Relaxed surfaces of Lu4Zr3O12 (P-1)

Miller indices refer to the conventional cell with roughly a = 6.2 Å, b = 6.3 Å, c = 6.4 Å, alpha = 99.6°, beta = 99.1°, gamma = 99.5°. A slab's termination, or an adsorbate's site, needn't be the most stable one. Unless it was free, the lattice is the bulk crystal's, which may come from another functional.

A (111) slab (16 Lu, 48 O and 12 Zr atoms), relaxed in r2SCAN+rVV10:
76
Lattice="9.5585 0 0 4.7086 8.3921 0 0 0 26.5651" pbc="T T F"
O 2.864 3.52 7.914
O 6.083 4.344 7.868
O 5.522 1.084 7.978
O 13.012 6.954 8.176
O 6.603 8.25 8.194
O 8.709 1.807 8.298
Zr 7.34 0.342 8.632
Zr 4.757 2.984 8.641
Lu 1.431 1.926 8.682
Lu 5.571 6.377 8.656
Lu 7.96 3.848 9.013
Lu 8.641 8.001 9.002
Zr 11.828 5.295 9.058
O 10.65 7.112 9.25
O 10.205 4.004 9.298
O 7.634 5.989 9.416
O 3.556 1.605 9.76
O 4.122 4.754 9.805
O 6.373 2.764 10.034
O 7.746 0.35 10.622
O 1.118 1.624 10.803
O 5.492 6.869 10.841
O 11.463 5.478 11.141
O 8.667 7.602 11.242
O 8.268 4.216 11.259
Zr 7.311 6.065 11.526
Lu 10.318 3.629 11.62
Lu 10.901 7.537 11.618
Zr 9.527 0.205 11.801
Lu 3.255 1.231 11.907
Zr 6.871 2.694 12.034
Lu 3.931 5.188 11.977
O 5.506 1.191 12.302
O 5.953 4.554 12.342
O 2.841 3.288 12.391
O 8.735 1.939 12.735
O 13.081 7.216 12.786
O 1.64 0.025 12.986
O 7.804 6.032 13.579
O 10.266 4.118 13.83
O 10.629 7.233 13.779
O 3.49 1.503 14.223
O 6.602 2.769 14.174
O 3.937 4.866 14.263
Zr 2.572 3.363 14.531
Lu 5.512 0.869 14.588
Lu 6.189 4.826 14.658
Zr 9.475 5.853 14.764
Lu 8.683 2.428 14.945
Lu 12.809 6.912 14.947
Zr 6.841 8.385 15.04
O 1.176 1.841 15.306
O 5.485 6.847 15.323
O 7.538 0.579 15.424
O 8.659 7.58 15.724
O 8.326 4.433 15.762
O 11.255 5.707 15.943
O 3.07 3.293 16.531
O 5.321 1.303 16.76
O 5.888 4.452 16.805
O 1.809 0.068 17.149
O 8.796 2.053 17.267
O 13.06 7.337 17.315
Zr 7.173 0.762 17.507
Lu 1.483 2.209 17.552
Lu 5.511 6.449 17.563
Zr 4.686 3.073 17.924
Lu 8.012 4.131 17.883
Zr 11.662 5.716 17.933
Lu 8.581 8.072 17.909
O 10.292 4.25 18.267
O 7.549 6.199 18.371
O 10.699 7.495 18.389
O 3.921 4.973 18.587
O 3.36 1.713 18.697
O 6.58 2.537 18.651

A (01-2) slab (16 Lu, 48 O and 12 Zr atoms), relaxed in r2SCAN+rVV10:
76
Lattice="6.2536 0 0 3.0605 12.7248 0 0 0 26.2217" pbc="T T F"
O 3.997 7.384 7.653
O 7.091 5.482 7.785
O 4.316 3.517 7.889
O 4.313 0.264 8.046
O 7.336 8.917 7.964
O 0.707 1.993 8.153
Lu 3.105 5.44 8.317
Lu 2.93 1.913 8.52
Lu 6.01 7.331 8.648
Zr 6.182 3.937 8.678
Lu 6.545 10.857 8.705
Zr 6.183 0.141 8.756
Zr 2.955 8.752 8.766
O 8.767 10.882 8.93
O 5.007 12.45 9.107
O 4.91 9.315 9.254
O 2.111 3.896 9.509
O 4.993 5.533 9.524
O 2.37 6.996 9.673
O 3.251 1.808 10.606
O 5.993 0.235 10.757
O 6.149 3.439 10.765
O 6.509 10.814 10.875
O 6.309 7.589 10.968
O 2.695 9.266 11.121
Lu 2.2 0.013 11.308
Zr 1.996 3.463 11.473
Lu 4.937 9.18 11.469
Lu 5.37 5.449 11.649
Zr 1.973 7.296 11.657
Zr 8.32 11.22 11.749
Lu 5.062 1.957 11.885
O 1.333 5.38 12.011
O 3.986 7.089 12.184
O 3.844 3.847 12.288
O 1.295 1.72 12.461
O 4.129 11.245 12.45
O 4.033 0.05 12.577
O 5.251 9.181 13.644
O 7.989 7.511 13.761
O 8.215 10.71 13.771
O 5.439 5.384 13.934
O 5.298 2.142 14.038
O 1.697 3.85 14.211
Lu 4.222 7.274 14.336
Zr 4.024 10.735 14.473
Zr 1.057 1.935 14.564
Lu 3.913 3.781 14.573
Zr 7.288 5.768 14.749
Lu 4.347 0.051 14.753
Lu 7.084 9.218 14.914
O 3.395 12.689 15.101
O 2.975 1.642 15.254
O 5.835 11.142 15.347
O 3.135 5.792 15.457
O 3.29 8.996 15.465
O 6.032 7.423 15.616
O 0.66 2.235 16.549
O 4.29 3.698 16.697
O 7.172 5.335 16.713
O 7.434 12.641 16.968
O 7.337 9.506 17.115
O 3.577 11.074 17.292
Zr 6.329 0.479 17.455
Zr 3.101 5.294 17.543
Zr 3.1 9.09 17.466
Lu 5.799 11.099 17.516
Lu 3.274 1.9 17.573
Lu 6.353 7.317 17.702
Lu 6.178 3.791 17.905
O 2.323 7.238 18.069
O 4.971 8.967 18.176
O 1.948 0.314 18.258
O 4.967 5.713 18.333
O 2.193 3.749 18.437
O 5.286 1.847 18.569

A (1-20) slab (16 Lu, 48 O and 12 Zr atoms), relaxed in r2SCAN+rVV10:
76
Lattice="6.402 0 0 3.0149 12.6862 0 0 0 25.976" pbc="T T F"
O 4.187 7.082 7.571
O 4.226 3.597 7.775
O 7.324 5.725 7.849
O 7.302 8.747 7.947
O 4.366 0.273 8.021
O 0.772 1.864 7.971
Zr 3.207 5.334 8.367
Lu 2.946 1.917 8.451
Zr 6.029 7.265 8.534
Lu 6.377 3.881 8.569
Zr 6.267 0.14 8.669
Lu 2.942 8.692 8.704
Lu 6.578 10.76 8.66
O 8.796 10.848 8.878
O 4.996 9.182 9.116
O 4.97 12.366 9.235
O 2.134 3.869 9.384
O 5.056 5.478 9.447
O 2.653 6.773 9.734
O 3.353 1.711 10.544
O 6.009 0.386 10.611
O 6.241 3.309 10.742
O 6.441 7.507 10.714
O 6.504 10.757 10.792
O 2.768 9.131 10.977
Lu 4.993 9.122 11.334
Zr 5.361 12.603 11.27
Lu 1.974 3.411 11.521
Zr 1.971 7.269 11.55
Lu 5.475 5.376 11.565
Lu 8.488 11.122 11.567
Zr 5.078 1.948 11.732
O 7.639 5.42 12.048
O 4.029 3.742 12.151
O 4.057 7.012 12.219
O 4.223 11.175 12.24
O 1.394 1.422 12.386
O 4.065 0.092 12.471
O 5.437 9.005 13.505
O 8.108 7.674 13.59
O 8.293 10.608 13.736
O 5.444 2.085 13.757
O 5.473 5.354 13.825
O 1.863 3.676 13.928
Zr 4.424 7.148 14.244
Zr 1.129 1.827 14.426
Lu 4.027 3.72 14.411
Lu 4.029 10.661 14.409
Lu 7.528 5.685 14.455
Lu 7.524 12.661 14.642
Zr 7.156 9.18 14.706
O 3.346 12.652 14.999
O 3.261 5.787 15.234
O 6.012 11.026 15.184
O 3.061 1.589 15.262
O 6.148 7.385 15.432
O 3.493 8.71 15.365
O 6.849 2.324 16.242
O 4.446 3.618 16.529
O 7.367 5.227 16.592
O 7.547 9.417 16.741
O 7.521 12.601 16.86
O 3.721 10.935 17.098
Lu 0.158 0.404 17.272
Zr 3.234 8.956 17.307
Lu 5.939 11.023 17.316
Zr 3.473 1.832 17.442
Lu 3.125 5.216 17.407
Lu 6.556 7.179 17.525
Zr 6.294 3.762 17.609
O 2.199 0.349 18.029
O 2.328 7.232 18.005
O 5.135 8.823 17.955
O 2.178 3.371 18.127
O 5.276 5.499 18.201
O 5.315 2.014 18.405

A (20-1) slab (16 Lu, 48 O and 12 Zr atoms), relaxed in r2SCAN+rVV10:
76
Lattice="6.2746 0 0 3.0816 12.9555 0 0 0 26.1357" pbc="T T F"
O 0.14 0.046 7.715
O 3.184 1.813 7.712
O 6.189 10.967 7.853
O 6.377 3.558 7.981
O 5.953 8.089 8.101
O 3.135 9.252 8.146
Lu 7.331 12.93 8.298
Lu 1.206 1.733 8.613
Zr 7.37 9.525 8.593
Lu 4.107 11.315 8.634
Lu 4.34 3.288 8.747
Zr 4.175 7.503 8.721
Zr 7.096 5.204 8.923
O 2.157 6.782 9.028
O 5.021 5.576 9.108
O 2.35 3.891 9.377
O 8.232 11.294 9.484
O 2.261 0.034 9.65
O 5.106 1.482 9.611
O 7.141 9.109 10.562
O 4.278 7.671 10.666
O 4.271 10.847 10.815
O 0.984 2.253 11.045
O 7.088 5.216 10.955
O 4.413 3.662 11.144
Lu 1.979 7.313 11.327
Zr 2.341 3.721 11.517
Zr 5.334 1.765 11.599
Lu 5.085 5.762 11.618
Lu 8.445 10.815 11.572
Zr 5.048 12.709 11.625
Lu 5.281 9.281 11.86
O 3.294 1.368 12.104
O 9.261 12.857 12.063
O 3.026 5.686 12.333
O 6.429 11.25 12.262
O 2.909 8.918 12.483
O 6.368 7.424 12.572
O 2.018 3.555 13.564
O 5.477 2.061 13.652
O 5.36 5.293 13.803
O 5.039 12.684 13.874
O 5.092 9.61 14.032
O 8.481 11.077 14.072
Lu 3.105 1.697 14.276
Lu 3.301 5.216 14.518
Zr 3.052 9.214 14.537
Zr 6.419 11.225 14.511
Lu 6.215 0.163 14.564
Zr 6.045 7.257 14.619
Lu 6.407 3.665 14.809
O 3.973 7.316 14.992
O 7.401 8.726 15.091
O 7.572 5.762 15.18
O 4.115 0.132 15.321
O 4.108 3.308 15.47
O 1.245 1.87 15.574
O 3.279 9.496 16.525
O 6.125 10.944 16.486
O 3.235 12.64 16.651
O 6.036 7.087 16.759
O 3.365 5.402 17.028
O 6.229 4.196 17.108
Zr 7.564 5.774 17.213
Zr 4.21 3.475 17.415
Lu 4.045 7.691 17.389
Zr 1.016 1.453 17.542
Lu 7.179 9.245 17.523
Lu 7.361 12.619 17.502
Lu 4.136 11.004 17.838
O 5.251 1.727 17.99
O 2.433 2.889 18.035
O 2.009 7.42 18.155
O 2.196 0.011 18.283
O 5.202 9.166 18.423
O 8.246 10.933 18.421
